Relaxed structures: I4/mmm Ba4As2O(001) on I-42m Cu2ZnGeSe4(001)

5 cells of Ba4As2O(001) on 4 of Cu2ZnGeSe4(001), with [120] along [100]; the film is strained by −3.1% and −3.1% in the plane and +2.1% along its normal. The learned potential PET-MAD placed the film on the substrate, for up to three pairs of terminations. DFT then relaxed up to 6 Å on each side of the interface, with the rest of the substrate held and the rest of the film rigid, and the same atoms of each slab alone.

The interface (30 As, 60 Ba, 32 Cu, 16 Ge, 15 O, 64 Se and 16 Zn atoms), relaxed in r2SCAN+rVV10:
233
Lattice="11.123 0 0 0 11.123 0 0 0 60.48" pbc="T T F"
Cu 2.776 0.016 6.847
Cu 8.338 0.016 6.847
Cu 2.776 5.577 6.847
Cu 8.338 5.577 6.847
Se 4.402 1.509 7.037
Se 9.963 1.509 7.037
Se 1.171 4.062 7.037
Se 6.732 4.062 7.037
Se 4.402 7.07 7.037
Se 9.963 7.07 7.037
Se 1.171 9.623 7.037
Se 6.732 9.623 7.037
Zn 2.779 2.779 8.448
Zn 8.341 2.779 8.448
Zn 2.779 8.341 8.448
Zn 8.341 8.341 8.448
Ge 5.56 5.56 8.508
Ge 11.122 5.56 8.508
Ge 5.56 11.121 8.508
Ge 11.122 11.121 8.508
Se 1.375 1.36 9.946
Se 6.936 1.36 9.946
Se 4.185 4.201 9.946
Se 9.746 4.201 9.946
Se 1.375 6.921 9.946
Se 6.936 6.921 9.946
Se 4.185 9.762 9.946
Se 9.746 9.762 9.946
Cu 2.781 0 11.288
Cu 8.342 0 11.288
Cu 0 2.781 11.288
Cu 5.561 2.781 11.288
Cu 2.781 5.561 11.288
Cu 8.342 5.561 11.288
Cu 0 8.342 11.288
Cu 5.561 8.342 11.288
Se 4.144 1.417 12.633
Se 9.706 1.417 12.633
Se 1.417 4.144 12.633
Se 6.979 4.144 12.633
Se 4.144 6.979 12.633
Se 9.706 6.979 12.633
Se 1.417 9.706 12.633
Se 6.979 9.706 12.633
Zn 0 0 14.072
Zn 5.561 0 14.072
Ge 2.781 2.781 14.072
Ge 8.342 2.781 14.072
Zn 0 5.561 14.072
Zn 5.561 5.561 14.072
Ge 2.781 8.342 14.072
Ge 8.342 8.342 14.072
Se 1.417 1.417 15.511
Se 6.979 1.417 15.511
Se 4.144 4.144 15.511
Se 9.706 4.144 15.511
Se 1.417 6.979 15.511
Se 6.979 6.979 15.511
Se 4.144 9.706 15.511
Se 9.706 9.706 15.511
Cu 2.781 0 16.856
Cu 8.342 0 16.856
Cu 0 2.781 16.856
Cu 5.561 2.781 16.856
Cu 2.781 5.561 16.856
Cu 8.342 5.561 16.856
Cu 0 8.342 16.856
Cu 5.561 8.342 16.856
Se 4.198 1.363 18.201
Se 9.759 1.363 18.201
Se 1.363 4.198 18.201
Se 6.925 4.198 18.201
Se 4.198 6.925 18.201
Se 9.759 6.925 18.201
Se 1.363 9.759 18.201
Se 6.925 9.759 18.201
Ge 0 0 19.64
Ge 5.561 0 19.64
Zn 2.781 2.781 19.64
Zn 8.342 2.781 19.64
Ge 0 5.561 19.64
Ge 5.561 5.561 19.64
Zn 2.781 8.342 19.64
Zn 8.342 8.342 19.64
Se 1.363 1.363 21.079
Se 6.925 1.363 21.079
Se 4.198 4.198 21.079
Se 9.759 4.198 21.079
Se 1.363 6.925 21.079
Se 6.925 6.925 21.079
Se 4.198 9.759 21.079
Se 9.759 9.759 21.079
Cu 2.829 0.054 22.402
Cu 5.579 2.796 22.439
Cu 11.1 2.756 22.406
Cu 2.71 5.499 22.353
Cu 8.348 5.569 22.412
Cu 8.304 11.091 22.427
Cu 5.539 8.322 22.458
Cu 0.054 8.398 22.476
Se 9.7 1.406 23.747
Se 1.386 4.138 23.73
Se 4.129 6.827 23.663
Se 4.151 1.434 23.793
Se 7.035 4.142 23.783
Se 9.693 7.008 23.75
Se 6.871 9.786 23.815
Se 1.506 9.715 23.864
Zn 11.119 0.08 25.226
Ge 2.749 2.801 25.204
Ge 8.513 2.906 25.234
Zn 5.523 5.497 25.168
Zn 0.099 5.632 25.189
Ge 8.254 8.352 25.173
Ge 3.161 8.32 25.341
Zn 5.639 0.265 25.373
Cu 0.538 8.643 25.83
Cu 5.119 8.88 26.546
Se 1.168 1.724 26.642
Se 4.314 3.868 26.645
Se 7.347 1.5 26.725
Se 9.67 4.47 26.675
Se 1.663 6.757 26.706
Se 6.718 7.171 26.667
Se 9.656 9.615 26.706
Se 4.455 10.905 27.44
Cu 5.335 2.065 28.095
Cu 0.403 3.649 28.08
Ba 7.084 9.837 29.061
Ba 3.989 5.75 29.184
Ba 10.899 7.619 29.238
Ba 8.458 3.188 29.397
Ba 2.158 0.748 29.477
As 0.909 4.293 30.257
As 5.359 2.159 30.436
As 7.592 6.55 30.449
As 9.862 10.984 30.443
As 2.926 8.661 30.501
Ba 10.91 2.069 32.721
Ba 9.778 5.405 32.748
Ba 5.322 7.643 32.707
Ba 7.559 0.946 32.804
Ba 3.139 3.19 32.77
Ba 6.451 4.348 32.816
Ba 1.969 6.49 32.819
Ba 8.667 8.736 32.805
Ba 0.854 9.844 32.838
Ba 4.228 10.915 32.767
O 2.028 0.968 33.204
O 8.677 3.175 33.221
O 4.212 5.424 33.288
O 10.879 7.603 33.308
O 6.445 9.845 33.308
As 5.334 2.067 35.198
As 0.885 4.291 35.198
As 7.559 6.516 35.198
As 3.11 8.74 35.198
As 9.783 10.965 35.198
Ba 1.995 0.952 35.887
Ba 8.669 3.177 35.887
Ba 4.22 5.402 35.887
Ba 10.894 7.626 35.887
Ba 6.444 9.851 35.887
Ba 5.332 2.064 38.498
Ba 0.883 4.288 38.498
Ba 7.556 6.513 38.498
Ba 3.107 8.738 38.498
Ba 9.781 10.962 38.498
As 1.997 0.952 39.188
As 8.671 3.176 39.188
As 4.222 5.401 39.188
As 10.895 7.625 39.188
As 6.446 9.85 39.188
Ba 7.56 0.953 41.592
O 5.335 2.063 41.586
Ba 10.896 2.064 41.593
Ba 3.11 3.178 41.592
O 0.886 4.288 41.586
Ba 6.446 4.289 41.593
Ba 9.784 5.402 41.592
Ba 1.997 6.513 41.593
O 7.56 6.512 41.586
Ba 5.335 7.627 41.592
O 3.111 8.737 41.586
Ba 8.671 8.738 41.593
Ba 0.886 9.851 41.592
Ba 4.222 10.962 41.593
O 9.784 10.962 41.586
As 1.997 0.954 43.997
As 8.671 3.179 43.997
As 4.222 5.403 43.997
As 10.896 7.628 43.997
As 6.446 9.853 43.997
Ba 5.332 2.065 44.685
Ba 0.883 4.289 44.685
Ba 7.557 6.514 44.685
Ba 3.108 8.738 44.685
Ba 9.781 10.963 44.685
Ba 1.995 0.951 47.297
Ba 8.669 3.176 47.297
Ba 4.22 5.401 47.297
Ba 10.893 7.625 47.297
Ba 6.444 9.85 47.297
As 5.334 2.064 47.987
As 0.885 4.288 47.987
As 7.559 6.513 47.987
As 3.109 8.738 47.987
As 9.783 10.962 47.987
Ba 7.556 0.95 50.554
Ba 10.894 2.067 50.553
Ba 3.107 3.175 50.554
Ba 6.444 4.292 50.553
Ba 9.781 5.399 50.554
Ba 1.995 6.516 50.553
Ba 5.332 7.624 50.554
Ba 8.669 8.741 50.553
Ba 0.882 9.848 50.554
Ba 4.22 10.965 50.553
O 1.997 0.95 51.053
O 8.671 3.175 51.053
O 4.222 5.399 51.053
O 10.896 7.624 51.053
O 6.446 9.848 51.053
As 5.332 2.07 52.847
As 0.883 4.295 52.847
As 7.556 6.519 52.847
As 3.107 8.744 52.847
As 9.781 10.969 52.847
Ba 1.989 0.946 53.619
Ba 8.663 3.171 53.619
Ba 4.214 5.395 53.619
Ba 10.888 7.62 53.619
Ba 6.439 9.845 53.619

The strained slab of I4/mmm Ba4As2O(001) alone (30 As, 60 Ba and 15 O atoms), relaxed in r2SCAN+rVV10:
105
Lattice="11.123 0 0 0 11.123 0 0 0 38.4" pbc="T T F"
Ba 2.016 0.943 7.219
Ba 8.69 3.167 7.219
Ba 4.241 5.392 7.219
Ba 10.915 7.616 7.219
Ba 6.465 9.841 7.219
As 5.352 2.048 7.941
As 0.902 4.273 7.941
As 7.576 6.498 7.941
As 3.127 8.722 7.941
As 9.801 10.947 7.941
O 2.016 0.938 9.759
O 8.69 3.163 9.759
O 4.24 5.387 9.759
O 10.914 7.612 9.759
O 6.465 9.836 9.759
Ba 7.575 0.939 10.243
Ba 10.913 2.05 10.238
Ba 3.126 3.163 10.243
Ba 6.463 4.275 10.238
Ba 9.8 5.388 10.243
Ba 2.014 6.499 10.238
Ba 5.35 7.612 10.243
Ba 8.688 8.724 10.238
Ba 0.901 9.837 10.243
Ba 4.239 10.948 10.238
As 5.351 2.047 12.799
As 0.901 4.271 12.799
As 7.575 6.496 12.799
As 3.126 8.721 12.799
As 9.8 10.945 12.799
Ba 2.012 0.933 13.488
Ba 8.686 3.157 13.488
Ba 4.236 5.382 13.488
Ba 10.91 7.606 13.488
Ba 6.461 9.831 13.488
Ba 5.348 2.044 16.1
Ba 0.899 4.269 16.1
Ba 7.573 6.493 16.1
Ba 3.124 8.718 16.1
Ba 9.797 10.942 16.1
As 2.014 0.932 16.79
As 8.687 3.156 16.79
As 4.238 5.381 16.79
As 10.912 7.606 16.79
As 6.463 9.83 16.79
Ba 7.576 0.933 19.194
O 5.352 2.044 19.187
Ba 10.912 2.044 19.195
Ba 3.127 3.158 19.194
O 0.903 4.268 19.187
Ba 6.463 4.269 19.195
Ba 9.801 5.383 19.194
Ba 2.014 6.494 19.195
O 7.576 6.493 19.187
Ba 5.351 7.607 19.194
O 3.127 8.717 19.187
Ba 8.687 8.718 19.195
Ba 0.902 9.832 19.194
Ba 4.238 10.943 19.195
O 9.801 10.942 19.187
As 2.014 0.934 21.598
As 8.688 3.159 21.598
As 4.238 5.384 21.598
As 10.912 7.608 21.598
As 6.463 9.833 21.598
Ba 5.349 2.045 22.287
Ba 0.899 4.269 22.287
Ba 7.573 6.494 22.287
Ba 3.124 8.719 22.287
Ba 9.798 10.943 22.287
Ba 2.011 0.932 24.899
Ba 8.685 3.156 24.899
Ba 4.236 5.381 24.899
Ba 10.91 7.605 24.899
Ba 6.461 9.83 24.899
As 5.35 2.044 25.588
As 0.901 4.269 25.588
As 7.575 6.493 25.588
As 3.126 8.718 25.588
As 9.8 10.943 25.588
Ba 7.573 0.93 28.155
Ba 10.91 2.047 28.155
Ba 3.123 3.155 28.155
Ba 6.461 4.272 28.155
Ba 9.797 5.379 28.155
Ba 2.012 6.496 28.155
Ba 5.348 7.604 28.155
Ba 8.686 8.721 28.155
Ba 0.899 9.829 28.155
Ba 4.236 10.946 28.155
O 2.014 0.93 28.654
O 8.688 3.155 28.654
O 4.238 5.38 28.654
O 10.912 7.604 28.654
O 6.463 9.829 28.654
As 5.348 2.05 30.448
As 0.899 4.275 30.448
As 7.573 6.5 30.448
As 3.124 8.724 30.448
As 9.797 10.949 30.448
Ba 2.006 0.927 31.22
Ba 8.68 3.151 31.22
Ba 4.231 5.376 31.22
Ba 10.904 7.6 31.22
Ba 6.455 9.825 31.22
